Relaxed structures from a DFT study of the etch step CF4(g) → CF3 (on 1 Pd) + F (on 3 Pd) (CF4 breaking its C-F bond) on bare Pd(111)

They can include metastable forms and reference structures, such as a clean host or a free molecule. Learned potentials proposed many of the starting structures, and made any amorphous part.

A slab (CF4Pd64, net moment 25 μB), relaxed in r2SCAN+rVV10 with the first 32 atoms held:
69
Lattice="11.0037 0 0 -5.5019 9.5295 0 0 0 25" pbc="T T F"
Pd 0 1.589 6
Pd 2.751 1.589 6
Pd 5.503 1.589 6
Pd 8.254 1.589 6
Pd -1.375 3.971 6
Pd 1.375 3.971 6
Pd 4.127 3.971 6
Pd 6.878 3.971 6
Pd -2.751 6.354 6
Pd 0 6.354 6
Pd 2.751 6.354 6
Pd 5.503 6.354 6
Pd -4.127 8.736 6
Pd -1.376 8.736 6
Pd 1.375 8.736 6
Pd 4.127 8.736 6
Pd 1.375 0.794 8.246
Pd 4.127 0.794 8.246
Pd 6.878 0.794 8.246
Pd 9.629 0.794 8.246
Pd 0 3.177 8.246
Pd 2.751 3.177 8.246
Pd 5.503 3.177 8.246
Pd 8.254 3.177 8.246
Pd -1.375 5.559 8.246
Pd 1.375 5.559 8.246
Pd 4.127 5.559 8.246
Pd 6.878 5.559 8.246
Pd -2.751 7.942 8.246
Pd 0 7.942 8.246
Pd 2.751 7.942 8.246
Pd 5.503 7.942 8.246
Pd 0.002 -0.001 10.476
Pd 2.753 0 10.476
Pd 5.504 -0.001 10.475
Pd -1.373 2.381 10.474
Pd 1.378 2.382 10.475
Pd 4.129 2.382 10.475
Pd 6.88 2.382 10.474
Pd -2.748 4.764 10.474
Pd 0.003 4.764 10.474
Pd 2.753 4.764 10.475
Pd 5.504 4.765 10.474
Pd -4.124 7.147 10.475
Pd -1.373 7.147 10.475
Pd 1.378 7.146 10.475
Pd 4.129 7.146 10.475
Pd 2.753 9.528 10.474
Pd 0.005 1.587 12.728
Pd 2.755 1.587 12.73
Pd 5.504 1.587 12.728
Pd 8.257 1.585 12.725
Pd -1.37 3.971 12.726
Pd 1.38 3.97 12.729
Pd 4.129 3.97 12.729
Pd 6.879 3.971 12.725
Pd -2.747 6.354 12.729
Pd 0.004 6.353 12.73
Pd 2.755 6.352 12.73
Pd 5.505 6.353 12.73
Pd -4.122 8.735 12.73
Pd -1.372 8.735 12.73
Pd 1.378 8.734 12.73
Pd 4.131 8.734 12.73
F 8.068 1.931 15.787
F -1.59 3.628 15.793
F 7.27 3.944 15.791
C 8.25 3.167 16.232
F 8.248 3.164 17.554
